Relaxed structures from a DFT study of the reaction O-H* + Hf(NMe2)4 → O-Hf(NMe2)3* + HNMe2 (first ligand exchange) on hydroxylated monoclinic HfO2(-111), with 2.3 terminal OH and 2.3 bridging OH per nm²

They can include metastable forms and reference structures, such as a clean host or a free molecule. Learned potentials proposed many of the starting structures, and made any amorphous part.

A slab (C6H29Hf37N3O78), relaxed in r2SCAN+rVV10 with the first 45 atoms held:
153
Lattice="11.8704 0 0 -4.9449 11.0328 0 0 0 32.5" pbc="T T F"
H 5.751 0.775 6.004
H 0.148 4.439 6
H 6.411 8.122 6.001
O 6.536 0.742 6.556
O 0.933 4.409 6.553
O 7.196 8.091 6.554
H 7.313 2.317 6.789
H 1.708 5.995 6.787
H -3.897 9.674 6.787
O 7.827 3.063 7.194
O 2.221 6.74 7.193
O -3.384 10.418 7.194
O 10.59 0.437 7.717
O 4.985 4.115 7.717
O -0.62 7.793 7.717
O 4.18 0.523 7.891
O -1.425 4.201 7.891
O 4.84 7.878 7.891
O 1.743 1.992 8.309
Hf 9.5 2.307 8.263
O 8.008 5.67 8.308
Hf 3.895 5.984 8.263
O 2.403 9.348 8.307
Hf -1.71 9.662 8.263
Hf 6.26 0.164 8.485
O 8.253 0.694 8.528
Hf 3.756 2.563 8.468
Hf 0.655 3.841 8.484
O 2.648 4.372 8.528
Hf -1.849 6.241 8.467
Hf 6.92 7.519 8.484
O -2.957 8.05 8.527
Hf 4.416 9.918 8.467
Hf 0.508 0.409 8.787
Hf 6.774 4.087 8.787
Hf 1.168 7.764 8.787
O 5.817 2.115 9.188
O 0.213 5.793 9.187
O 6.478 9.47 9.187
O -0.555 2.245 9.378
O 5.71 5.923 9.378
O 0.105 9.6 9.378
O 8.502 3.201 9.729
O 2.897 6.879 9.728
O -2.708 10.556 9.728
O 3.697 2.761 10.431
O -1.908 6.451 10.44
O 4.362 10.119 10.432
O 6.607 0.148 10.789
O 1.007 3.825 10.789
O 7.287 7.507 10.802
O 0.207 0.291 10.94
O 6.473 3.981 10.937
O 0.865 7.663 10.948
Hf 5.492 1.975 11.289
Hf -0.126 5.667 11.317
Hf 6.158 9.328 11.293
Hf -0.269 2.275 11.53
Hf 6.001 5.963 11.539
O 4.222 0.413 11.625
O -1.383 4.083 11.606
O 4.884 7.773 11.603
Hf 0.387 9.639 11.602
O 9.624 1.677 11.664
Hf 8.511 3.489 11.746
O 4.02 5.367 11.671
Hf 2.901 7.182 11.744
O -1.584 9.03 11.698
Hf -2.686 10.839 11.751
Hf 8.358 0.119 11.974
Hf 2.756 3.808 11.967
Hf -2.816 7.448 12.024
O 1.777 1.781 12.342
O 8.04 5.466 12.363
O 2.427 9.163 12.351
O 7.226 1.946 12.503
O 1.631 5.639 12.502
O -3.966 9.303 12.53
O 4.556 3.013 12.832
O 5.21 10.358 12.84
O -1.061 6.637 12.884
O -0.278 2.529 13.559
O 5.995 6.236 13.566
O 0.361 9.899 13.635
O 8.804 3.485 13.893
O 3.206 7.218 13.901
O 2.406 3.676 14.047
O -2.391 10.876 13.973
O -3.16 7.331 14.142
O 3.097 11.03 14.076
Hf 1.475 1.681 14.465
Hf 7.732 5.346 14.489
Hf 2.102 9.046 14.489
O 6.249 8.751 14.729
O 5.602 1.422 14.81
Hf 7.594 1.928 14.798
Hf 4.499 3.258 14.782
O 0 5.04 14.809
Hf 2.007 5.607 14.783
Hf -3.656 9.29 14.76
Hf 5.139 10.565 14.799
O 0.231 0.096 14.989
Hf -1.269 3.435 15.022
O 6.52 3.782 14.998
Hf -1.098 6.822 14.954
Hf 4.989 7.155 15.021
O 0.922 7.436 14.996
Hf -0.62 10.925 15.205
O 4.072 5.255 15.34
O 9.676 1.563 15.423
O 3.255 1.762 15.5
O 9.489 5.241 15.545
O -1.518 8.921 15.467
O 3.925 9.021 15.566
O 0.435 2.675 16.094
O 6.675 6.392 16.102
O 1.175 10.09 16.088
H 1.017 3.381 16.453
H 7.185 7.134 16.489
H 1.702 10.833 16.484
O 7.369 1.354 16.749
O 1.851 5.064 16.743
O -3.798 8.775 16.747
H 0.982 5.23 17.12
H 1.617 0.379 17.246
H 8.2 1.311 17.229
N -0.956 6.943 17.326
H 0.44 8.551 17.397
N -1.278 10.828 17.513
Hf -2.074 8.801 17.582
H 2.676 1.662 17.816
H 1.162 7.024 17.755
C 2.472 0.592 17.892
H -2.386 5.514 17.927
C 0.24 7.593 17.899
H -0.73 4.918 17.996
H 5.115 1.215 18.172
C -1.363 5.807 18.159
C 4.747 0.214 18.427
H 0.649 10.565 18.382
H 2.176 0.363 18.925
H 0.121 7.754 18.981
H 7.396 7.922 19.117
H -1.302 6.06 19.224
H 4.378 0.247 19.459
N -2.527 8.584 19.58
C 8.04 8.079 19.984
H 8.128 7.121 20.52
H -0.718 9.202 20.469
C -1.702 8.815 20.745
H 7.53 8.782 20.659
H -1.546 7.892 21.327
H -2.163 9.546 21.427

A slab (C6H29Hf37N3O78), relaxed in r2SCAN+rVV10 with the first 45 atoms held:
153
Lattice="11.8704 0 0 -4.9449 11.0328 0 0 0 32.5" pbc="T T F"
H 5.751 0.775 6.004
H 0.148 4.439 6
H 6.411 8.122 6.001
O 6.536 0.742 6.556
O 0.933 4.409 6.553
O 7.196 8.091 6.554
H 7.313 2.317 6.789
H 1.708 5.995 6.787
H -3.897 9.674 6.787
O 7.827 3.063 7.194
O 2.221 6.74 7.193
O -3.384 10.418 7.194
O 10.59 0.437 7.717
O 4.985 4.115 7.717
O -0.62 7.793 7.717
O 4.18 0.523 7.891
O -1.425 4.201 7.891
O 4.84 7.878 7.891
O 1.743 1.992 8.309
Hf 9.5 2.307 8.263
O 8.008 5.67 8.308
Hf 3.895 5.984 8.263
O 2.403 9.348 8.307
Hf -1.71 9.662 8.263
Hf 6.26 0.164 8.485
O 8.253 0.694 8.528
Hf 3.756 2.563 8.468
Hf 0.655 3.841 8.484
O 2.648 4.372 8.528
Hf -1.849 6.241 8.467
Hf 6.92 7.519 8.484
O -2.957 8.05 8.527
Hf 4.416 9.918 8.467
Hf 0.508 0.409 8.787
Hf 6.774 4.087 8.787
Hf 1.168 7.764 8.787
O 5.817 2.116 9.188
O 0.213 5.793 9.187
O 6.478 9.47 9.187
O -0.556 2.245 9.378
O 5.71 5.923 9.378
O 0.104 9.6 9.378
O 8.502 3.201 9.728
O 2.897 6.879 9.728
O -2.708 10.556 9.728
O 3.696 2.756 10.43
O -1.909 6.452 10.439
O 4.363 10.117 10.433
O 6.607 0.144 10.789
O 1.005 3.824 10.788
O 7.286 7.508 10.804
O 0.208 0.291 10.94
O 6.474 3.981 10.936
O 0.865 7.663 10.948
Hf 5.493 1.972 11.287
Hf -0.129 5.668 11.318
Hf 6.159 9.328 11.294
Hf -0.269 2.275 11.532
Hf 6.001 5.962 11.537
O 4.222 0.414 11.627
O -1.385 4.082 11.605
O 4.885 7.772 11.608
Hf 0.386 9.638 11.603
O 9.623 1.676 11.664
Hf 8.511 3.488 11.746
O 4.019 5.366 11.664
Hf 2.901 7.181 11.743
O -1.585 9.033 11.698
Hf -2.687 10.842 11.754
Hf 8.359 0.118 11.974
Hf 2.756 3.807 11.96
Hf -2.815 7.45 12.026
O 1.775 1.783 12.348
O 8.037 5.467 12.363
O 2.428 9.16 12.353
O 7.225 1.943 12.5
O 1.631 5.638 12.5
O -3.966 9.306 12.533
O 4.562 3.018 12.825
O 5.21 10.358 12.841
O -1.063 6.64 12.883
O -0.28 2.533 13.561
O 5.98 6.218 13.568
O 0.36 9.896 13.636
O 8.797 3.481 13.892
O 3.206 7.203 13.901
O 2.42 3.684 14.037
O -2.393 10.883 13.981
O -3.165 7.331 14.144
O 3.095 11.027 14.075
Hf 1.468 1.693 14.479
Hf 7.73 5.344 14.486
Hf 2.099 9.044 14.488
O 6.25 8.75 14.731
O 5.598 1.424 14.802
Hf 7.594 1.926 14.796
Hf 4.503 3.258 14.773
O 0.001 5.042 14.794
Hf 1.987 5.604 14.773
Hf -3.654 9.292 14.764
Hf 5.138 10.565 14.8
O 0.23 0.098 14.994
Hf -1.269 3.435 15.03
O 6.516 3.782 15.004
Hf -1.103 6.82 14.961
Hf 4.989 7.155 15.018
O 0.922 7.434 14.998
Hf -0.622 10.926 15.208
O 9.67 1.56 15.419
O 4.061 5.264 15.401
O 3.258 1.775 15.506
O 9.488 5.237 15.532
O -1.52 8.921 15.466
O 3.923 9.017 15.564
O 0.423 2.689 16.092
O 6.674 6.391 16.102
O 1.176 10.09 16.084
H 0.951 3.446 16.467
H 7.187 7.131 16.49
H 1.701 10.833 16.483
O 7.361 1.358 16.748
O 1.77 4.939 16.712
O -3.796 8.774 16.752
H 1.629 0.38 17.239
H 8.191 1.317 17.231
H 2.614 4.857 17.166
N -0.984 6.93 17.313
H 0.497 8.467 17.376
N -1.268 10.82 17.505
Hf -2.071 8.787 17.585
H 1.11 6.858 17.691
H 2.689 1.653 17.826
C 2.483 0.581 17.89
H -0.658 4.928 17.929
H -2.363 5.437 17.885
C 0.254 7.515 17.867
C -1.351 5.76 18.12
H 5.115 1.191 18.216
C 4.749 0.181 18.437
H 0.654 10.537 18.371
H 2.183 0.342 18.918
H 0.165 7.666 18.953
H -1.3 5.998 19.189
H 7.351 8.152 19.165
H 4.376 0.176 19.468
N -2.507 8.612 19.591
C 8.02 8.252 20.021
H -0.635 9.06 20.452
H 8.016 7.299 20.571
C -1.647 8.77 20.744
H 7.598 9.015 20.693
H -1.573 7.841 21.33
H -2.027 9.547 21.425

A slab (C6H29Hf37N3O78), relaxed in r2SCAN+rVV10 with the first 45 atoms held:
153
Lattice="11.8704 0 0 -4.9449 11.0328 0 0 0 32.5" pbc="T T F"
H 5.751 0.775 6.004
H 0.148 4.439 6
H 6.411 8.122 6.001
O 6.536 0.742 6.556
O 0.933 4.409 6.553
O 7.196 8.091 6.554
H 7.313 2.317 6.789
H 1.708 5.995 6.787
H -3.897 9.674 6.787
O 7.827 3.063 7.194
O 2.221 6.74 7.193
O -3.384 10.418 7.194
O 10.59 0.437 7.717
O 4.985 4.115 7.717
O -0.62 7.793 7.717
O 4.18 0.523 7.891
O -1.425 4.201 7.891
O 4.84 7.878 7.891
O 1.743 1.992 8.309
Hf 9.5 2.307 8.263
O 8.008 5.67 8.308
Hf 3.895 5.984 8.263
O 2.403 9.348 8.307
Hf -1.71 9.662 8.263
Hf 6.26 0.164 8.485
O 8.253 0.694 8.528
Hf 3.756 2.563 8.468
Hf 0.655 3.841 8.484
O 2.648 4.372 8.528
Hf -1.849 6.241 8.467
Hf 6.92 7.519 8.484
O -2.957 8.05 8.527
Hf 4.416 9.918 8.467
Hf 0.508 0.409 8.787
Hf 6.774 4.087 8.787
Hf 1.168 7.764 8.787
O 5.817 2.116 9.188
O 0.213 5.793 9.187
O 6.478 9.47 9.187
O -0.556 2.245 9.378
O 5.71 5.923 9.378
O 0.104 9.6 9.378
O 8.502 3.201 9.728
O 2.897 6.879 9.728
O -2.708 10.556 9.728
O 3.697 2.762 10.433
O -1.903 6.447 10.433
O 4.364 10.135 10.436
O 6.613 0.144 10.792
O 1.008 3.824 10.783
O 7.279 7.522 10.785
O 0.205 0.296 10.94
O 6.467 3.975 10.941
O 0.864 7.654 10.94
Hf 5.495 1.979 11.295
Hf -0.109 5.651 11.292
Hf 6.142 9.334 11.29
Hf -0.274 2.277 11.547
Hf 6.006 5.959 11.545
Hf 0.389 9.625 11.549
O 4.225 0.41 11.617
O -1.382 4.092 11.609
O 4.88 7.77 11.58
O 9.627 1.679 11.696
O 4.028 5.357 11.691
O -1.597 9.035 11.687
Hf -2.693 10.857 11.74
Hf 8.506 3.516 11.772
Hf 2.915 7.172 11.762
Hf 8.361 0.118 11.991
Hf 2.756 3.797 11.981
Hf -2.853 7.449 11.987
O 8.029 5.489 12.347
O 1.769 1.792 12.353
O 2.431 9.149 12.358
O 7.235 1.95 12.505
O 1.632 5.623 12.502
O -3.986 9.314 12.534
O 4.54 2.995 12.841
O -1.054 6.674 12.843
O 5.204 10.326 12.868
O -0.275 2.551 13.574
O 6 6.299 13.557
O 0.374 9.865 13.583
O 8.805 3.523 13.927
O 3.196 7.199 13.927
O -2.397 10.884 13.916
O 2.418 3.654 14.078
O -3.166 7.363 14.098
O 3.082 11.013 14.091
Hf 1.47 1.704 14.509
Hf 2.147 9.013 14.511
Hf 7.671 5.425 14.619
O 5.592 1.377 14.725
O -0.002 5.063 14.734
Hf -3.625 9.324 14.705
Hf 7.592 1.939 14.785
Hf 4.489 3.207 14.804
Hf 1.998 5.609 14.796
Hf -1.1 6.864 14.805
Hf 5.137 10.578 14.829
O 6.298 8.806 14.9
O 0.234 0.13 14.971
Hf -1.275 3.478 15.026
O 6.489 3.75 14.961
O 0.903 7.444 15.027
Hf -0.578 10.829 15.032
Hf 5.079 7.112 15.113
O 9.655 1.577 15.417
O 4.041 5.221 15.397
O -1.541 8.906 15.433
O 3.262 1.659 15.586
O -2.327 5.346 15.592
O 3.917 9.015 15.58
O 6.636 6.326 16.048
O 0.411 2.713 16.111
O 1.078 10.072 16.115
H 0.925 3.477 16.49
H 1.591 10.829 16.498
O 7.275 1.39 16.731
O 1.7 5.014 16.735
H -2.57 8.982 16.808
O -3.527 9.223 16.868
H 2.51 4.951 17.248
H 8.065 1.384 17.277
H 4.287 10.534 17.378
H 10.774 0.341 17.73
C 5.034 10.744 18.16
H 7.265 6.786 18.312
H 3.815 8.389 18.313
H 3.139 0.928 18.43
N 5.559 9.506 18.704
Hf 7.571 9.463 18.737
H 9.469 0.324 18.921
H 8.744 6.055 18.912
H -1.689 10.259 18.92
H 1.057 2.201 19.017
C 4.516 8.6 19.133
C 2.861 0.209 19.214
C 7.871 6.647 19.22
N 1.42 0.157 19.409
H 4.95 7.658 19.473
C 0.872 1.441 19.789
N 8.272 7.922 19.803
H -0.206 1.367 19.939
H 7.282 6.045 19.925
H 3.931 9.021 19.963
H 3.386 0.489 20.137
H 1.316 1.799 20.727
H -1.802 7.228 20.666
C -2.715 7.777 20.936
H -2.426 8.757 21.32
H -3.2 7.224 21.752

A slab (C8H36Hf37N4O78), relaxed in r2SCAN+rVV10 with the first 45 atoms held:
163
Lattice="11.8704 0 0 -4.9449 11.0328 0 0 0 27.5" pbc="T T F"
H 5.751 0.775 6.004
H 0.148 4.439 6
H 6.411 8.122 6.001
O 6.536 0.742 6.556
O 0.933 4.409 6.553
O 7.196 8.091 6.554
H 7.313 2.317 6.789
H 1.708 5.995 6.787
H -3.897 9.674 6.787
O 7.827 3.063 7.194
O 2.221 6.74 7.193
O -3.384 10.418 7.194
O 10.59 0.437 7.717
O 4.985 4.115 7.717
O -0.62 7.793 7.717
O 4.18 0.523 7.891
O -1.425 4.201 7.891
O 4.84 7.878 7.891
O 1.743 1.992 8.309
Hf 9.5 2.307 8.263
O 8.008 5.67 8.308
Hf 3.895 5.984 8.263
O 2.403 9.348 8.307
Hf -1.71 9.662 8.263
Hf 6.26 0.164 8.485
O 8.253 0.694 8.528
Hf 3.756 2.563 8.468
Hf 0.655 3.841 8.484
O 2.648 4.372 8.528
Hf -1.849 6.241 8.467
Hf 6.92 7.519 8.484
O -2.957 8.05 8.527
Hf 4.416 9.918 8.467
Hf 0.508 0.409 8.787
Hf 6.774 4.087 8.787
Hf 1.168 7.764 8.787
O 5.817 2.115 9.188
O 0.213 5.793 9.187
O 6.478 9.47 9.187
O -0.555 2.245 9.378
O 5.71 5.923 9.378
O 0.105 9.6 9.378
O 8.502 3.201 9.728
O 2.897 6.879 9.728
O -2.708 10.556 9.728
O 3.702 2.768 10.427
O -1.904 6.466 10.441
O 4.37 10.132 10.427
O 6.607 0.142 10.793
O 1.01 3.835 10.783
O 7.296 7.516 10.806
O 0.205 0.291 10.945
O 6.474 3.985 10.938
O 0.861 7.662 10.953
Hf 5.496 1.975 11.286
Hf -0.129 5.673 11.322
Hf 6.161 9.326 11.282
Hf -0.267 2.286 11.528
Hf 6.004 5.972 11.536
O 4.224 0.413 11.606
O -1.395 4.086 11.561
O 4.879 7.769 11.553
Hf 0.377 9.638 11.622
O 9.636 1.668 11.703
O 4.031 5.368 11.687
Hf 2.904 7.182 11.748
O -1.593 9.032 11.705
Hf -2.681 10.854 11.748
Hf 8.514 3.492 11.75
Hf 8.355 0.114 11.966
Hf 2.759 3.813 11.956
Hf -2.808 7.443 12.035
O 1.782 1.796 12.325
O 2.42 9.163 12.348
O 8.034 5.471 12.364
O 7.225 1.947 12.496
O 1.631 5.638 12.508
O -3.971 9.317 12.549
O 4.555 2.997 12.828
O 5.17 10.26 12.842
O -1.073 6.618 12.902
O -0.239 2.653 13.536
O 6.023 6.341 13.563
O 0.329 9.873 13.665
O 8.819 3.488 13.893
O 3.233 7.206 13.899
O 2.438 3.695 14.038
O -2.334 10.9 13.954
O 8.039 0.008 14.065
O -3.153 7.372 14.161
Hf 1.49 1.722 14.444
Hf 7.737 5.361 14.491
Hf 2.11 9.039 14.471
O 0.185 0.176 14.715
Hf -3.603 9.375 14.7
O 5.594 1.419 14.841
Hf 7.598 1.934 14.786
Hf 4.504 3.25 14.776
Hf 2.001 5.615 14.777
Hf 5.133 10.584 14.78
O 6.513 3.784 14.925
O 0.013 5.064 14.871
Hf -1.253 3.454 15.03
Hf -1.116 6.845 15.004
O 0.924 7.441 14.975
O 6.336 8.816 14.99
Hf 5.027 7.168 15.059
Hf -0.616 10.923 15.299
O 9.689 1.559 15.405
O 4.094 5.28 15.389
O 3.252 1.762 15.518
O 9.483 5.251 15.543
O 3.931 9.014 15.542
O -1.622 8.884 15.605
O 0.434 2.649 16.091
O 6.695 6.323 16.083
O 1.23 10.1 16.056
H 0.977 3.39 16.472
H 1.742 10.82 16.495
O 1.839 4.896 16.702
H 7.238 6.87 16.736
O -3.478 10.064 16.707
O 7.394 1.43 16.751
H -4.168 10.639 17.043
H 2.69 4.819 17.142
H 8.23 1.401 17.224
H 0.531 8.481 17.226
N -0.953 6.958 17.346
H 6.33 9.181 17.384
H 2.19 1.083 17.585
H 1.159 6.878 17.551
N -1.021 10.846 17.644
H -0.288 5.004 17.779
C 0.332 7.558 17.771
Hf -2.131 8.799 17.794
H -2.055 5.229 17.853
C 3.11 0.944 18.143
H 3.671 1.884 18.065
C -1.095 5.688 18.072
H 5.684 7.721 18.119
N 7.8 7.827 18.093
C 6.494 8.467 18.188
H 5.685 0.769 18.375
H 0.83 10.043 18.373
C 0.164 10.883 18.534
H 7.125 5.943 18.811
H 0.352 7.756 18.846
C 7.798 6.762 19.104
H 2.872 0.808 19.204
H -1.012 5.835 19.156
H 6.348 8.974 19.154
H 8.789 6.35 19.256
H -3.521 10.063 19.572
H -0.159 10.856 19.581
N -1.836 8.792 19.832
H 7.45 7.14 20.075
C -2.892 9.634 20.367
H -0.276 7.59 20.577
C -1.041 8.285 20.92
H -2.492 10.487 20.935
H -3.568 9.077 21.034
H -0.535 9.092 21.474
H -1.667 7.744 21.649

A slab (C8H36Hf37N4O78), relaxed in r2SCAN+rVV10 with the first 45 atoms held:
163
Lattice="11.8704 0 0 -4.9449 11.0328 0 0 0 27.5" pbc="T T F"
H 5.751 0.775 6.004
H 0.148 4.439 6
H 6.411 8.122 6.001
O 6.536 0.742 6.556
O 0.933 4.409 6.553
O 7.196 8.091 6.554
H 7.313 2.317 6.789
H 1.708 5.995 6.787
H -3.897 9.674 6.787
O 7.827 3.063 7.194
O 2.221 6.74 7.193
O -3.384 10.418 7.194
O 10.59 0.437 7.717
O 4.985 4.115 7.717
O -0.62 7.793 7.717
O 4.18 0.523 7.891
O -1.425 4.201 7.891
O 4.84 7.878 7.891
O 1.743 1.992 8.309
Hf 9.5 2.307 8.263
O 8.008 5.67 8.308
Hf 3.895 5.984 8.263
O 2.403 9.348 8.307
Hf -1.71 9.662 8.263
Hf 6.26 0.164 8.485
O 8.253 0.694 8.528
Hf 3.756 2.563 8.468
Hf 0.655 3.841 8.484
O 2.648 4.372 8.528
Hf -1.849 6.241 8.467
Hf 6.92 7.519 8.484
O -2.957 8.05 8.527
Hf 4.416 9.918 8.467
Hf 0.508 0.409 8.787
Hf 6.774 4.087 8.787
Hf 1.168 7.764 8.787
O 5.817 2.115 9.188
O 0.213 5.793 9.187
O 6.478 9.47 9.187
O -0.555 2.245 9.378
O 5.71 5.923 9.378
O 0.105 9.6 9.378
O 8.502 3.201 9.728
O 2.897 6.879 9.728
O -2.708 10.556 9.728
O 3.702 2.768 10.427
O -1.904 6.466 10.441
O 4.37 10.132 10.427
O 6.607 0.142 10.793
O 1.01 3.835 10.783
O 7.296 7.516 10.807
O 0.205 0.291 10.946
O 6.474 3.985 10.938
O 0.861 7.662 10.953
Hf 5.496 1.975 11.286
Hf -0.129 5.673 11.321
Hf 6.161 9.326 11.282
Hf -0.267 2.286 11.528
Hf 6.004 5.972 11.536
O 4.224 0.413 11.607
O -1.394 4.085 11.561
O 4.879 7.769 11.553
Hf 0.377 9.638 11.622
O 9.636 1.667 11.703
O 4.031 5.368 11.687
Hf 2.904 7.182 11.748
O -1.593 9.032 11.705
Hf -2.681 10.854 11.747
Hf 8.514 3.492 11.75
Hf 8.355 0.114 11.966
Hf 2.759 3.813 11.956
Hf -2.808 7.443 12.035
O 1.783 1.796 12.325
O 2.42 9.163 12.349
O 8.034 5.471 12.363
O 7.225 1.947 12.496
O 1.631 5.638 12.508
O -3.971 9.317 12.549
O 4.555 2.997 12.828
O 5.17 10.26 12.843
O -1.073 6.617 12.902
O -0.239 2.653 13.536
O 6.023 6.342 13.562
O 0.329 9.875 13.665
O 8.82 3.488 13.893
O 3.233 7.206 13.9
O 2.439 3.695 14.039
O -2.333 10.9 13.954
O 8.039 0.008 14.065
O -3.153 7.373 14.161
Hf 1.49 1.722 14.444
Hf 7.737 5.362 14.492
Hf 2.11 9.039 14.471
O 0.185 0.177 14.715
Hf -3.603 9.375 14.699
O 5.594 1.419 14.841
Hf 7.598 1.934 14.785
Hf 4.504 3.25 14.776
Hf 2.001 5.616 14.777
Hf 5.133 10.584 14.78
O 6.513 3.784 14.925
O 0.013 5.064 14.871
Hf -1.253 3.454 15.03
Hf -1.115 6.844 15.003
O 0.924 7.442 14.976
O 6.337 8.816 14.992
Hf 5.028 7.168 15.06
Hf -0.615 10.923 15.298
O 9.689 1.559 15.406
O 4.095 5.279 15.389
O 3.252 1.762 15.519
O 9.483 5.251 15.543
O 3.931 9.014 15.542
O -1.622 8.883 15.607
O 0.434 2.648 16.092
O 6.697 6.324 16.08
O 1.231 10.101 16.056
H 0.977 3.389 16.473
H 1.743 10.822 16.493
O 1.839 4.904 16.704
H 7.24 6.877 16.733
O -3.475 10.068 16.706
O 7.394 1.429 16.751
H -4.163 10.648 17.038
H 2.691 4.828 17.143
H 8.23 1.398 17.223
H 0.51 8.498 17.228
N -0.954 6.956 17.344
H 6.337 9.207 17.402
H 1.161 6.904 17.547
H 2.192 1.081 17.591
N -1.019 10.845 17.647
H -0.26 5.016 17.791
H -2.031 5.21 17.842
C 0.323 7.571 17.77
Hf -2.131 8.799 17.789
C 3.113 0.943 18.147
H 3.673 1.883 18.066
C -1.082 5.686 18.072
H 5.677 7.729 18.085
N 7.795 7.823 18.076
C 6.493 8.468 18.183
H 5.68 0.774 18.386
H 0.84 10.05 18.367
C 0.167 10.883 18.538
H 7.097 5.948 18.793
H 0.342 7.766 18.846
C 7.793 6.75 19.078
H 2.878 0.809 19.208
H -1.017 5.837 19.157
H 8.778 6.315 19.203
H 6.344 8.944 19.164
H -3.519 10.062 19.55
H -0.156 10.843 19.584
N -1.844 8.782 19.828
H 7.475 7.125 20.06
C -2.905 9.624 20.352
H -0.279 7.595 20.581
C -1.065 8.266 20.923
H -2.511 10.472 20.932
H -3.594 9.066 21.004
H -0.588 9.07 21.505
H -1.696 7.697 21.625

A slab (C8H36Hf37N4O78), relaxed in r2SCAN+rVV10 with the first 45 atoms held:
163
Lattice="11.8704 0 0 -4.9449 11.0328 0 0 0 27.5" pbc="T T F"
H 5.751 0.775 6.004
H 0.148 4.439 6
H 6.411 8.122 6.001
O 6.536 0.742 6.556
O 0.933 4.409 6.553
O 7.196 8.091 6.554
H 7.313 2.317 6.789
H 1.708 5.995 6.787
H -3.897 9.674 6.787
O 7.827 3.063 7.194
O 2.221 6.74 7.193
O -3.384 10.418 7.194
O 10.59 0.437 7.717
O 4.985 4.115 7.717
O -0.62 7.793 7.717
O 4.18 0.523 7.891
O -1.425 4.201 7.891
O 4.84 7.878 7.891
O 1.743 1.992 8.309
Hf 9.5 2.307 8.263
O 8.008 5.67 8.308
Hf 3.895 5.984 8.263
O 2.403 9.348 8.307
Hf -1.71 9.662 8.263
Hf 6.26 0.164 8.485
O 8.253 0.694 8.528
Hf 3.756 2.563 8.468
Hf 0.655 3.841 8.484
O 2.648 4.372 8.528
Hf -1.849 6.241 8.467
Hf 6.92 7.519 8.484
O -2.957 8.05 8.527
Hf 4.416 9.918 8.467
Hf 0.508 0.409 8.787
Hf 6.774 4.087 8.787
Hf 1.168 7.764 8.787
O 5.817 2.115 9.188
O 0.213 5.793 9.187
O 6.478 9.47 9.187
O -0.555 2.245 9.378
O 5.71 5.923 9.378
O 0.105 9.6 9.378
O 8.502 3.201 9.728
O 2.897 6.879 9.728
O -2.708 10.556 9.728
O 3.698 2.756 10.422
O -1.905 6.477 10.448
O 4.371 10.131 10.435
O 6.611 0.134 10.789
O 1.004 3.835 10.783
O 7.296 7.518 10.807
O 0.206 0.284 10.947
O 6.477 3.987 10.937
O 0.862 7.667 10.949
Hf 5.499 1.966 11.279
Hf -0.141 5.678 11.333
Hf 6.165 9.327 11.293
Hf -0.267 2.28 11.522
Hf 6.004 5.975 11.526
O 4.224 0.41 11.628
O -1.393 4.084 11.574
O 4.877 7.777 11.574
Hf 0.386 9.638 11.611
O 9.635 1.664 11.686
Hf 8.512 3.481 11.746
O 4.025 5.376 11.681
Hf 2.897 7.188 11.741
O -1.587 9.03 11.704
Hf -2.687 10.836 11.755
Hf 2.754 3.819 11.94
Hf 8.357 0.11 11.987
Hf -2.805 7.451 12.055
O 1.78 1.781 12.327
O 8.046 5.475 12.359
O 2.425 9.163 12.359
O 7.225 1.934 12.484
O 1.621 5.653 12.502
O -3.969 9.299 12.572
O 4.564 3.012 12.798
O -1.077 6.625 12.93
O 5.202 10.297 12.865
O -0.243 2.614 13.534
O 6.029 6.337 13.542
O 0.349 9.869 13.653
O 8.808 3.469 13.868
O 3.189 7.216 13.901
O 2.43 3.712 14
O -2.359 10.877 13.971
O 3.082 11.024 14.094
O -3.137 7.367 14.213
Hf 1.473 1.716 14.449
Hf 7.741 5.34 14.458
Hf 2.093 9.038 14.497
Hf 4.514 3.282 14.731
O 5.621 1.451 14.842
Hf 7.631 1.939 14.802
Hf 1.994 5.606 14.78
Hf -3.582 9.332 14.798
Hf 5.153 10.572 14.812
O 0.254 0.12 14.932
O 6.516 3.806 14.916
O 0.016 5.073 14.891
Hf -1.255 3.433 15.031
Hf 4.995 7.176 15.009
O 6.32 8.78 14.966
Hf -1.122 6.837 15.061
O 0.924 7.435 15.114
Hf -0.62 10.97 15.217
O 9.722 1.534 15.333
O 4.116 5.294 15.348
O 3.263 1.81 15.427
O 9.488 5.193 15.471
O -1.513 8.961 15.629
O 3.92 9.013 15.554
O 0.438 2.675 16.069
O 6.648 6.325 16.097
O 1.173 10.102 16.091
H 1.001 3.403 16.457
H 7.196 7.013 16.498
H 1.744 10.727 16.566
O 1.952 4.775 16.657
O 7.569 1.735 16.794
O -3.62 9.075 16.889
H 2.818 4.718 17.068
H 1.627 0.453 17.207
H 6.776 1.98 17.276
N 3.728 0.085 17.449
N -1.404 6.78 17.423
H 7.437 9.202 17.384
H 1.424 8.038 17.548
H 2.576 1.868 17.636
H 8.987 5.26 17.641
H 0.625 6.177 17.577
C 2.477 0.792 17.798
H -0.537 4.88 17.764
H 4.87 1.821 17.86
H 8.372 6.901 17.878
Hf -1.564 8.938 17.91
C -0.346 5.942 17.985
C -2.642 6.25 18.037
H 5.718 0.27 18.178
C 4.76 0.78 18.221
C 1.474 8.43 18.563
H 2.217 9.245 18.556
H 2.244 0.633 18.858
N 0.181 8.903 19.02
H -4.372 10.287 19.016
H -0.3 6.041 19.078
H -2.511 6.153 19.119
H 1.869 7.639 19.221
H 4.477 0.855 19.277
N -2.779 9.013 19.587
H 6.989 8.705 19.665
C -4.129 9.511 19.744
C 0.347 9.479 20.342
H 1.126 10.257 20.342
H -1.502 7.688 20.626
C -2.472 8.174 20.736
H -0.578 9.932 20.697
H -4.27 9.964 20.735
H -3.229 7.385 20.866
H 0.662 8.72 21.076
H -2.455 8.758 21.668
